Relaxed structures from a DFT study of Mg on Ru's site at the antiphase boundary on (112) in RuAl (Pm-3m)

They can include metastable forms and reference structures, such as a clean host or a free molecule. Learned potentials proposed many of the starting structures, and made any amorphous part.

A guest at one site (Al80MgRu79), relaxed in r2SCAN:
160
Lattice="8.4377 0 0 0 10.334 0 0 -1.3438 24.4593" pbc="T T T"
Al 2.109 1.1 0.57
Al 6.328 1.1 0.57
Ru 2.11 3.682 0.575
Ru 6.328 3.682 0.575
Al 2.11 6.266 0.572
Al 6.328 6.266 0.572
Ru 2.11 8.85 0.574
Ru 6.328 8.85 0.574
Ru 0 1.954 1.789
Ru 4.219 1.954 1.789
Al 0 4.538 1.786
Al 4.219 4.538 1.784
Ru 0 7.123 1.788
Ru 4.219 7.122 1.788
Al 0 9.705 1.786
Al 4.219 9.705 1.784
Ru 2.111 0.225 3.004
Ru 6.327 0.225 3.004
Al 2.108 2.808 3.006
Al 6.329 2.808 3.006
Ru 2.11 5.392 3.003
Ru 6.327 5.392 3.003
Al 2.108 7.976 3.004
Al 6.33 7.976 3.004
Al 0 1.086 4.219
Al 4.219 1.085 4.221
Ru 0 3.667 4.22
Ru 4.219 3.666 4.214
Al 0 6.257 4.209
Al 4.219 6.252 4.215
Ru 0 8.836 4.22
Ru 4.219 8.835 4.216
Ru 2.108 1.943 5.438
Ru 6.33 1.943 5.438
Al 2.114 4.527 5.435
Al 6.323 4.527 5.435
Ru 2.11 7.113 5.435
Ru 6.328 7.113 5.435
Al 2.111 9.695 5.437
Al 6.326 9.695 5.437
Ru 0 0.217 6.643
Ru 4.219 0.222 6.648
Ru 0 5.394 6.623
Ru 4.219 5.396 6.636
Al 0 2.797 6.668
Al 4.219 2.802 6.654
Al 0 7.967 6.663
Al 4.219 7.968 6.66
Al 2.097 1.057 7.882
Al 6.34 1.057 7.882
Ru 2.109 3.654 7.859
Ru 6.329 3.654 7.859
Al 2.107 6.224 7.881
Al 6.33 6.224 7.881
Ru 2.107 8.822 7.862
Ru 6.33 8.822 7.862
Al 0 4.54 8.984
Al 4.219 4.502 9.024
Al 4.219 9.659 9.048
Ru 4.219 1.891 9.085
Ru 0 7.086 9.116
Ru 4.219 7.083 9.104
Al 0 9.68 9.051
Ru 0 1.939 9.173
Al 2.161 2.687 10.2
Al 6.277 2.687 10.2
Al 2.116 7.878 10.234
Al 6.322 7.878 10.234
Ru 2.12 0.12 10.43
Ru 6.318 0.12 10.43
Ru 2.118 5.275 10.434
Ru 6.32 5.275 10.434
Al 0 0.891 11.492
Al 4.219 1.014 11.46
Ru 4.219 3.589 11.502
Al 0 6.225 11.451
Al 4.219 6.187 11.456
Mg 0 3.555 11.597
Ru 0 8.752 11.555
Ru 4.219 8.779 11.554
Ru 2.107 9.285 12.842
Ru 6.33 9.285 12.842
Al 2.101 1.59 12.937
Al 6.337 1.59 12.937
Ru 2.177 4.187 12.862
Ru 6.26 4.187 12.862
Al 2.104 6.731 12.958
Al 6.333 6.731 12.958
Ru 0 2.423 13.991
Ru 4.219 2.451 13.951
Ru 0 7.625 13.98
Ru 4.219 7.623 13.972
Al 4.219 -0.131 14.147
Al 0 -0.147 14.17
Al 0 5.011 14.173
Al 4.219 5.037 14.17
Ru 2.117 0.656 15.27
Ru 6.321 0.656 15.27
Al 2.107 3.25 15.326
Al 6.331 3.25 15.326
Ru 2.106 5.847 15.303
Ru 6.332 5.847 15.303
Al 2.108 8.414 15.348
Al 6.329 8.414 15.348
Al 0 1.527 16.49
Al 4.219 1.526 16.501
Ru 0 4.099 16.543
Ru 4.219 4.096 16.528
Al 0 6.693 16.511
Al 4.219 6.692 16.516
Ru 0 9.265 16.541
Ru 4.219 9.263 16.529
Al 2.111 -0.207 17.726
Al 6.327 -0.207 17.726
Ru 2.108 2.367 17.734
Ru 6.33 2.367 17.734
Al 2.113 4.955 17.735
Al 6.325 4.955 17.735
Ru 2.108 7.537 17.753
Ru 6.33 7.537 17.753
Ru 0 0.645 18.948
Al 4.219 3.223 18.949
Ru 4.219 0.642 18.952
Al 0 3.225 18.958
Ru 0 5.814 18.956
Ru 4.219 5.81 18.958
Al 0 8.397 18.961
Al 4.219 8.393 18.955
Ru 2.111 -1.075 20.171
Ru 6.326 -1.075 20.171
Al 2.109 1.506 20.165
Al 6.329 1.506 20.165
Ru 2.111 4.088 20.172
Ru 6.327 4.088 20.172
Al 2.11 6.67 20.175
Al 6.328 6.67 20.175
Al 0 -0.221 21.383
Al 4.219 -0.22 21.385
Ru 0 2.361 21.385
Ru 4.219 2.363 21.383
Al 0 4.944 21.384
Al 4.219 4.946 21.387
Ru 0 7.529 21.386
Ru 4.219 7.531 21.386
Ru 2.109 0.633 22.598
Ru 6.328 0.633 22.598
Al 2.11 3.216 22.604
Al 6.328 3.216 22.604
Ru 2.108 5.8 22.601
Ru 6.329 5.8 22.601
Al 2.109 8.384 22.603
Al 6.328 8.384 22.603
Ru 0 -1.096 23.814
Ru 4.219 -1.096 23.815
Al 0 1.487 23.817
Al 4.219 1.488 23.815
Ru 0 4.072 23.815
Ru 4.219 4.071 23.816
Al 0 6.655 23.818
Al 4.219 6.654 23.817

A guest at one site (Al80MgRu79), relaxed in r2SCAN:
160
Lattice="8.4377 0 0 0 10.334 0 0 -1.3438 24.4593" pbc="T T T"
Al 2.109 1.098 0.574
Al 6.328 1.097 0.566
Ru 2.109 3.686 0.566
Ru 6.328 3.682 0.576
Al 2.109 6.266 0.573
Al 6.328 6.264 0.57
Ru 2.109 8.847 0.574
Ru 6.328 8.847 0.573
Ru 4.222 1.955 1.787
Ru 8.434 1.955 1.787
Al 0.003 4.54 1.785
Al 4.216 4.54 1.785
Ru 4.221 7.122 1.789
Ru 8.435 7.122 1.789
Al 0.002 9.705 1.786
Al 4.216 9.705 1.786
Ru 2.109 0.231 3.006
Ru 6.328 0.23 2.993
Al 2.109 2.824 2.977
Al 6.328 2.812 3.009
Ru 2.109 5.402 3.007
Ru 6.328 5.395 3.003
Al 2.109 7.981 3.004
Al 6.328 7.98 3.006
Al 4.229 1.087 4.218
Al 8.428 1.087 4.218
Ru -0.001 3.671 4.216
Ru 4.219 3.671 4.216
Al 4.221 6.255 4.225
Al 8.436 6.255 4.225
Ru 0.002 8.837 4.217
Ru 4.217 8.837 4.217
Ru 2.109 1.971 5.383
Ru 6.328 1.961 5.441
Al 2.109 4.545 5.439
Al 6.328 4.535 5.443
Ru 2.109 7.115 5.43
Ru 6.328 7.119 5.438
Al 2.109 9.704 5.449
Al 6.328 9.714 5.418
Ru 4.223 0.23 6.648
Ru 8.434 0.23 6.648
Al 0.006 2.802 6.666
Al 4.213 2.802 6.666
Ru 4.222 5.388 6.654
Ru 8.434 5.388 6.654
Al 0.024 7.964 6.655
Al 4.194 7.964 6.655
Al 2.109 1.133 7.735
Ru 6.328 8.788 7.813
Al 6.328 1.057 7.892
Ru 6.328 3.645 7.877
Ru 2.109 3.676 7.866
Al 2.109 6.242 7.879
Al 6.328 6.208 7.89
Ru 2.109 8.863 7.937
Al 4.34 9.64 8.986
Al 8.317 9.64 8.986
Al 4.224 4.513 9.058
Al 8.432 4.513 9.058
Ru 4.221 7.091 9.117
Ru 8.436 7.091 9.117
Ru 0.043 1.891 9.168
Ru 4.176 1.891 9.168
Al 2.109 2.856 10.235
Al 6.328 7.879 10.228
Mg 2.109 0.111 10.298
Al 6.328 2.713 10.251
Al 2.109 7.785 10.273
Ru 6.328 0.123 10.447
Ru 2.109 5.322 10.453
Ru 6.328 5.301 10.455
Al 4.287 1.089 11.545
Al 8.37 1.089 11.545
Al 0 6.235 11.46
Al 4.219 6.235 11.46
Ru 4.221 8.853 11.504
Ru 8.436 8.853 11.504
Ru -0.001 3.656 11.564
Ru 4.22 3.656 11.564
Ru 6.328 9.268 12.838
Ru 2.109 9.365 12.78
Ru 2.109 4.099 12.86
Ru 6.328 4.097 12.852
Al 2.109 6.702 12.945
Al 6.328 1.531 13.023
Al 2.109 1.569 13.04
Al 6.328 6.686 12.95
Ru 0.001 7.619 13.929
Ru 4.218 7.619 13.929
Ru 4.226 2.447 13.979
Ru 8.431 2.447 13.979
Al 0 5.031 14.149
Al 4.219 5.031 14.149
Al 4.222 -0.143 14.16
Al 8.434 -0.143 14.16
Ru 2.109 0.65 15.304
Ru 6.328 0.638 15.307
Ru 2.109 5.82 15.269
Ru 6.328 5.814 15.272
Al 2.109 8.406 15.304
Al 6.328 8.388 15.336
Al 2.109 3.233 15.364
Al 6.328 3.228 15.359
Al 4.22 1.513 16.519
Al 8.437 1.513 16.519
Ru 0 4.09 16.53
Ru 4.219 4.09 16.53
Al 0.001 6.683 16.493
Al 4.218 6.683 16.493
Ru 0.001 9.245 16.525
Ru 4.218 9.245 16.525
Al 2.109 -0.23 17.737
Al 6.328 -0.233 17.739
Al 2.109 4.944 17.727
Al 6.328 4.943 17.728
Ru 2.109 7.52 17.729
Ru 6.328 7.516 17.74
Ru 2.109 2.351 17.751
Ru 6.328 2.352 17.751
Ru 0 5.798 18.949
Ru 4.219 5.798 18.949
Ru -0.001 0.627 18.955
Ru 4.22 0.627 18.955
Al 0.001 3.213 18.953
Al 4.218 3.213 18.953
Al 0.001 8.378 18.951
Al 4.218 8.378 18.951
Ru 2.109 -1.092 20.171
Ru 6.328 -1.092 20.173
Al 2.109 1.491 20.172
Al 6.328 1.491 20.172
Ru 2.109 4.081 20.168
Ru 6.328 4.079 20.17
Al 2.109 6.662 20.163
Al 6.328 6.659 20.168
Al 0 -0.23 21.385
Al 4.219 -0.23 21.385
Ru 0 2.355 21.383
Ru 4.219 2.355 21.383
Al -0.001 4.938 21.381
Al 4.219 4.938 21.381
Ru 0 7.52 21.384
Ru 4.219 7.52 21.384
Ru 2.109 0.626 22.6
Ru 6.328 0.627 22.599
Al 2.109 3.211 22.597
Al 6.328 3.21 22.603
Ru 2.109 5.794 22.598
Ru 6.328 5.794 22.599
Al 2.109 8.376 22.603
Al 6.328 8.377 22.604
Ru 0.001 -1.1 23.815
Ru 4.218 -1.1 23.815
Al 4.221 1.484 23.815
Al 8.436 1.484 23.815
Ru 0.001 4.068 23.813
Ru 4.218 4.068 23.813
Al 0 6.651 23.816
Al 4.219 6.651 23.816

A guest at one site (Al80MgRu79), relaxed in r2SCAN:
160
Lattice="8.4377 0 0 0 10.334 0 0 -1.3438 24.4593" pbc="T T T"
Al 2.108 1.098 0.57
Al 6.33 1.098 0.57
Ru 2.113 3.683 0.569
Ru 6.325 3.683 0.569
Al 2.106 6.268 0.57
Al 6.331 6.268 0.57
Ru 2.112 8.85 0.574
Ru 6.326 8.85 0.574
Ru 0 1.962 1.787
Ru 4.219 1.961 1.777
Al 4.219 4.544 1.787
Al 0 4.557 1.753
Ru 0 7.134 1.793
Ru 4.219 7.126 1.789
Al 0 9.713 1.786
Al 4.219 9.712 1.786
Ru 2.108 0.233 3.002
Ru 6.33 0.233 3.002
Al 2.119 2.817 3
Al 6.319 2.817 3
Ru 2.11 5.403 3.002
Ru 6.328 5.403 3.002
Al 2.11 7.985 3.013
Al 6.327 7.985 3.013
Al 0 1.106 4.224
Al 4.219 1.107 4.202
Ru 0 3.706 4.157
Ru 4.219 3.689 4.221
Al 0 6.28 4.229
Al 4.219 6.264 4.233
Ru 0 8.849 4.219
Ru 4.219 8.851 4.219
Ru 2.115 1.963 5.429
Ru 6.323 1.963 5.429
Al 2.105 4.544 5.444
Al 6.332 4.544 5.444
Ru 2.114 7.124 5.446
Ru 6.324 7.124 5.446
Al 2.086 9.707 5.439
Al 6.352 9.707 5.439
Al 0 2.888 6.498
Ru 4.219 0.206 6.601
Ru 0 0.303 6.713
Al 4.219 2.808 6.663
Ru 0 5.418 6.658
Ru 4.219 5.391 6.665
Al 0 8 6.663
Al 4.219 7.965 6.668
Al 2.227 1.034 7.82
Al 6.211 1.034 7.82
Ru 2.059 3.63 7.905
Ru 6.379 3.63 7.905
Al 2.112 6.24 7.895
Al 6.325 6.24 7.895
Ru 2.108 8.841 7.88
Ru 6.33 8.841 7.88
Al 4.219 9.702 9.037
Mg 0 1.948 9.06
Ru 4.219 1.944 9.117
Al 4.219 4.534 9.061
Al 0 4.655 9.065
Ru 0 7.116 9.134
Ru 4.219 7.114 9.123
Al 0 9.589 9.053
Al 2.205 2.77 10.328
Al 6.232 2.77 10.328
Al 2.118 7.907 10.257
Al 6.319 7.907 10.257
Ru 2.08 0.193 10.433
Ru 6.358 0.193 10.433
Ru 2.106 5.328 10.464
Ru 6.332 5.328 10.464
Al 4.219 1.1 11.458
Ru 0 3.618 11.504
Al 0 6.225 11.472
Al 4.219 6.288 11.453
Ru 0 8.818 11.547
Ru 4.219 8.881 11.541
Al 0 1.01 11.603
Ru 4.219 3.717 11.582
Ru 2.106 9.261 12.833
Ru 6.331 9.261 12.833
Ru 2.091 4.086 12.858
Ru 6.347 4.086 12.858
Al 2.111 6.674 12.943
Al 6.327 6.674 12.943
Al 2.125 1.514 12.968
Al 6.312 1.514 12.968
Ru 0 2.419 13.945
Ru 0 7.584 13.94
Ru 4.219 7.604 13.93
Ru 4.219 2.434 13.954
Al 4.219 -0.151 14.145
Al 4.219 5.021 14.145
Al 0 -0.173 14.173
Al 0 5.003 14.162
Ru 2.112 0.629 15.281
Ru 6.326 0.629 15.281
Al 2.106 3.208 15.348
Al 6.332 3.208 15.348
Ru 2.111 5.799 15.271
Ru 6.327 5.799 15.271
Al 2.109 8.376 15.333
Al 6.329 8.376 15.333
Al 0 1.499 16.503
Al 4.219 1.498 16.506
Ru 0 4.072 16.529
Ru 4.219 4.071 16.521
Al 0 6.666 16.5
Al 4.219 6.666 16.496
Ru 0 9.234 16.529
Ru 4.219 9.235 16.52
Al 2.112 -0.24 17.728
Al 6.326 -0.24 17.728
Ru 2.109 2.338 17.742
Ru 6.329 2.338 17.742
Al 2.111 4.929 17.725
Al 6.326 4.929 17.725
Ru 2.11 7.505 17.735
Ru 6.328 7.505 17.735
Ru 0 0.618 18.948
Al 4.219 3.203 18.947
Ru 0 5.787 18.947
Ru 4.219 5.787 18.948
Al 4.219 8.369 18.947
Ru 4.219 0.619 18.952
Al 0 3.202 18.951
Al 0 8.368 18.951
Ru 2.11 -1.097 20.168
Ru 6.328 -1.097 20.168
Al 2.108 1.485 20.167
Al 6.329 1.485 20.167
Ru 2.11 4.072 20.166
Ru 6.327 4.072 20.166
Al 2.109 6.653 20.165
Al 6.328 6.653 20.165
Al 0 -0.235 21.381
Al 4.219 -0.234 21.382
Ru 0 2.349 21.382
Ru 4.219 2.35 21.379
Al 0 4.934 21.376
Al 4.219 4.933 21.381
Ru 0 7.516 21.383
Ru 4.219 7.517 21.381
Ru 2.108 0.623 22.597
Ru 6.33 0.623 22.597
Al 2.112 3.207 22.598
Al 6.326 3.207 22.598
Ru 2.109 5.792 22.597
Ru 6.328 5.792 22.597
Al 2.11 8.374 22.601
Al 6.328 8.374 22.601
Ru 0 -1.101 23.813
Ru 4.219 -1.102 23.813
Al 0 1.484 23.815
Al 4.219 1.483 23.808
Ru 0 4.071 23.804
Ru 4.219 4.068 23.814
Al 0 6.651 23.817
Al 4.219 6.65 23.814

A guest at one site (Al80MgRu79), relaxed in r2SCAN:
160
Lattice="8.4377 0 0 0 10.334 0 0 -1.3438 24.4593" pbc="T T T"
Al 2.226 1.047 0.503
Al 6.212 1.047 0.503
Ru 2.058 3.639 0.603
Ru 6.38 3.639 0.603
Al 2.114 6.252 0.57
Al 6.324 6.252 0.57
Ru 2.115 8.839 0.57
Ru 6.323 8.839 0.57
Mg 0 1.965 1.791
Ru 4.219 1.962 1.794
Al 4.219 4.538 1.792
Al 0 4.672 1.789
Ru 0 7.13 1.793
Ru 4.219 7.13 1.792
Al 0 9.59 1.79
Al 4.219 9.72 1.788
Ru 2.059 0.284 2.984
Ru 6.379 0.284 2.984
Ru 2.115 5.42 3.016
Ru 6.323 5.42 3.016
Al 2.114 8.005 3.014
Al 6.323 8.005 3.014
Al 2.226 2.875 3.084
Al 6.212 2.875 3.084
Al 4.219 1.116 4.226
Ru 0 3.642 4.169
Al 0 6.262 4.234
Al 4.219 6.302 4.229
Ru 0 8.845 4.236
Ru 4.219 8.87 4.227
Ru 4.219 3.73 4.285
Al 0 1.055 4.375
Al 2.107 9.731 5.443
Al 6.331 9.731 5.443
Ru 2.115 1.975 5.463
Ru 6.323 1.975 5.463
Al 2.083 4.564 5.454
Al 6.354 4.564 5.454
Ru 2.114 7.148 5.452
Ru 6.324 7.148 5.452
Ru 0 0.238 6.717
Ru 4.219 0.252 6.662
Al 0 2.832 6.668
Al 4.219 2.827 6.695
Ru 0 5.426 6.669
Ru 4.219 5.423 6.661
Al 0 7.992 6.675
Al 4.219 8.004 6.671
Al 2.118 1.103 7.908
Al 6.32 1.103 7.908
Ru 2.108 3.699 7.883
Ru 6.329 3.699 7.883
Al 2.112 6.269 7.9
Al 6.326 6.269 7.9
Ru 2.109 8.864 7.879
Ru 6.328 8.864 7.879
Ru 0 1.97 9.13
Ru 4.219 1.973 9.14
Al 0 4.558 9.065
Al 4.219 4.563 9.062
Ru 0 7.132 9.123
Ru 4.219 7.14 9.13
Al 0 9.716 9.091
Al 4.219 9.728 9.062
Al 2.107 2.754 10.258
Al 6.331 2.754 10.258
Al 2.107 7.92 10.254
Al 6.331 7.92 10.254
Ru 2.112 0.172 10.465
Ru 6.326 0.172 10.465
Ru 2.11 5.339 10.461
Ru 6.328 5.339 10.461
Al 0 1.103 11.455
Al 4.219 1.104 11.463
Al 0 6.27 11.451
Al 4.219 6.272 11.456
Ru 0 3.693 11.559
Ru 4.219 3.695 11.555
Ru 0 8.854 11.561
Ru 4.219 8.859 11.555
Ru 2.11 4.062 12.839
Ru 6.328 4.062 12.839
Ru 2.111 9.229 12.841
Ru 6.327 9.229 12.841
Al 2.108 1.483 12.942
Al 6.33 1.483 12.942
Al 2.108 6.651 12.94
Al 6.329 6.651 12.94
Ru 0 2.413 13.935
Ru 4.219 2.414 13.932
Ru 0 7.58 13.938
Ru 4.219 7.582 13.933
Al 0 -0.167 14.138
Al 4.219 -0.167 14.139
Al 0 5.003 14.133
Al 4.219 5.001 14.138
Ru 2.109 0.612 15.265
Ru 6.329 0.612 15.265
Al 2.112 3.191 15.33
Al 6.326 3.191 15.33
Ru 2.109 5.78 15.264
Ru 6.329 5.78 15.264
Al 2.11 8.357 15.333
Al 6.327 8.357 15.333
Al 0 1.483 16.491
Al 4.219 1.486 16.485
Ru 0 4.058 16.507
Ru 4.219 4.057 16.515
Al 0 6.651 16.492
Al 4.219 6.652 16.489
Ru 0 9.222 16.512
Ru 4.219 9.223 16.515
Al 2.107 -0.254 17.715
Al 6.331 -0.254 17.715
Ru 2.112 2.325 17.727
Ru 6.326 2.325 17.727
Al 2.107 4.914 17.716
Al 6.33 4.914 17.716
Ru 2.111 7.491 17.731
Ru 6.326 7.491 17.731
Ru 0 0.61 18.94
Ru 4.219 0.609 18.929
Al 0 3.202 18.912
Al 4.219 3.191 18.94
Ru 0 5.781 18.943
Ru 4.219 5.774 18.94
Al 0 8.36 18.936
Al 4.219 8.358 18.94
Al 2.118 1.472 20.154
Al 6.319 1.472 20.154
Ru 2.11 4.059 20.159
Ru 6.328 4.059 20.159
Al 2.111 6.64 20.162
Al 6.327 6.64 20.162
Ru 2.108 9.225 20.156
Ru 6.33 9.225 20.156
Ru 0 2.362 21.32
Al 0 -0.238 21.382
Al 4.219 -0.233 21.354
Ru 4.219 2.349 21.377
Al 0 4.937 21.376
Al 4.219 4.925 21.381
Ru 0 7.508 21.368
Ru 4.219 7.512 21.374
Ru 2.115 0.618 22.581
Ru 6.322 0.618 22.581
Al 2.105 3.197 22.605
Al 6.332 3.197 22.605
Ru 2.114 5.779 22.592
Ru 6.324 5.779 22.592
Al 2.084 8.363 22.593
Al 6.353 8.363 22.593
Al 0 1.536 23.667
Ru 4.219 -1.143 23.756
Al 4.219 1.471 23.821
Ru 4.219 4.049 23.814
Ru 0 4.076 23.805
Al 4.219 6.621 23.813
Al 0 6.66 23.807
Ru 0 -1.055 23.869

A guest at one site (Al80MgRu79), relaxed in r2SCAN:
160
Lattice="8.4377 0 0 0 10.334 0 0 -1.3438 24.4593" pbc="T T T"
Al 2.109 0.976 0.574
Al 6.328 1.107 0.572
Mg 2.109 3.684 0.576
Ru 6.328 3.683 0.576
Al 6.328 6.26 0.576
Al 2.109 6.392 0.574
Ru 2.109 8.851 0.576
Ru 6.328 8.851 0.576
Ru 0.051 2.007 1.768
Ru 4.167 2.007 1.768
Ru 4.225 7.143 1.798
Ru 8.432 7.143 1.798
Al 4.223 9.729 1.793
Al 8.433 9.729 1.793
Al 4.336 4.599 1.862
Al 8.32 4.599 1.862
Ru 2.109 0.23 3.021
Ru 6.328 0.255 3.011
Al 6.328 2.833 3.009
Ru 2.109 5.359 2.955
Al 2.109 7.979 3.02
Al 6.328 8.018 3.014
Ru 6.328 5.448 3.07
Al 2.109 2.77 3.163
Al 0.003 1.113 4.223
Al 4.216 1.113 4.223
Ru 4.225 3.689 4.243
Ru 8.432 3.689 4.243
Al 0.026 6.28 4.234
Al 4.193 6.28 4.234
Ru 4.223 8.863 4.232
Ru 8.433 8.863 4.232
Al 2.109 4.554 5.444
Al 6.328 9.726 5.445
Ru 2.109 1.952 5.511
Ru 6.328 1.967 5.451
Al 6.328 4.55 5.473
Ru 2.109 7.143 5.46
Ru 6.328 7.139 5.453
Al 2.109 9.713 5.45
Ru -0.001 0.263 6.663
Ru 4.219 0.263 6.663
Al 4.229 2.842 6.682
Al 8.428 2.842 6.682
Ru 0.002 5.431 6.665
Ru 4.217 5.431 6.665
Al 4.221 8.008 6.673
Al 8.436 8.008 6.673
Al 2.109 1.088 7.934
Al 6.328 1.102 7.903
Ru 2.109 3.695 7.879
Ru 6.328 3.697 7.89
Al 2.109 6.266 7.906
Al 6.328 6.267 7.903
Ru 2.109 8.858 7.875
Ru 6.328 8.865 7.878
Ru 4.221 1.975 9.132
Ru 8.436 1.975 9.132
Al 0.002 4.565 9.062
Al 4.217 4.565 9.062
Ru 4.22 7.143 9.128
Ru 8.436 7.143 9.128
Al 0.001 9.73 9.061
Al 4.218 9.73 9.061
Al 2.109 2.756 10.257
Al 6.328 2.753 10.263
Al 2.109 7.922 10.254
Al 6.328 7.921 10.256
Ru 2.109 0.171 10.463
Ru 6.328 0.172 10.459
Ru 2.109 5.342 10.461
Ru 6.328 5.341 10.459
Al 4.22 1.105 11.455
Al 8.437 1.105 11.455
Al 4.22 6.273 11.452
Al 8.436 6.273 11.452
Ru 0.001 3.695 11.555
Ru 4.218 3.695 11.555
Ru 0 8.861 11.555
Ru 4.219 8.861 11.555
Ru 2.109 4.058 12.837
Ru 6.328 4.058 12.837
Ru 2.109 9.226 12.84
Ru 6.328 9.225 12.837
Al 2.109 1.48 12.94
Al 6.328 1.478 12.941
Al 2.109 6.649 12.934
Al 6.328 6.647 12.939
Ru 0 2.411 13.931
Ru 4.219 2.411 13.931
Ru 0 7.579 13.931
Ru 4.218 7.579 13.931
Al 0 -0.169 14.137
Al 4.219 -0.169 14.137
Al 4.22 4.999 14.135
Al 8.436 4.999 14.135
Ru 2.109 0.61 15.263
Ru 6.328 0.608 15.264
Al 2.109 3.188 15.33
Al 6.328 3.189 15.326
Ru 2.109 5.781 15.258
Ru 6.328 5.778 15.264
Al 2.109 8.356 15.332
Al 6.328 8.354 15.33
Al 0.001 1.482 16.488
Al 4.218 1.482 16.488
Ru 4.221 4.054 16.51
Ru 8.436 4.054 16.51
Al 0.001 6.65 16.489
Al 4.217 6.65 16.489
Ru 4.221 9.22 16.512
Ru 8.436 9.22 16.512
Al 2.109 -0.254 17.713
Al 6.328 -0.254 17.715
Ru 2.109 2.324 17.729
Ru 6.328 2.324 17.719
Al 2.109 4.923 17.688
Al 6.328 4.912 17.714
Ru 2.109 7.495 17.732
Ru 6.328 7.489 17.73
Ru 0.002 0.604 18.936
Ru 4.216 0.604 18.936
Al 4.227 3.186 18.933
Al 8.429 3.186 18.933
Ru 4.22 5.773 18.938
Ru 8.437 5.773 18.938
Al 4.22 8.355 18.942
Al 8.437 8.355 18.942
Al 6.328 1.484 20.138
Ru 2.109 4.083 20.104
Ru 2.109 -1.107 20.153
Ru 6.328 -1.103 20.158
Al 2.109 1.48 20.167
Ru 6.328 4.069 20.16
Al 6.328 6.643 20.166
Al 2.109 6.655 20.161
Al 0.025 -0.248 21.372
Al 4.194 -0.248 21.372
Ru 4.225 2.341 21.363
Ru 8.431 2.341 21.363
Al 0.004 4.92 21.384
Al 4.215 4.92 21.384
Ru 4.223 7.502 21.375
Ru 8.434 7.502 21.375
Al 2.109 3.257 22.45
Ru 6.328 0.579 22.539
Al 6.328 3.194 22.604
Ru 2.109 5.797 22.588
Ru 6.328 5.772 22.597
Al 6.328 8.343 22.597
Al 2.109 8.381 22.592
Ru 2.109 0.667 22.653
Al 4.336 1.429 23.745
Al 8.321 1.429 23.745
Ru 4.224 -1.114 23.809
Ru 8.432 -1.114 23.809
Ru 0.051 4.02 23.841
Ru 4.167 4.02 23.841
Al 4.223 6.634 23.813
Al 8.434 6.634 23.813
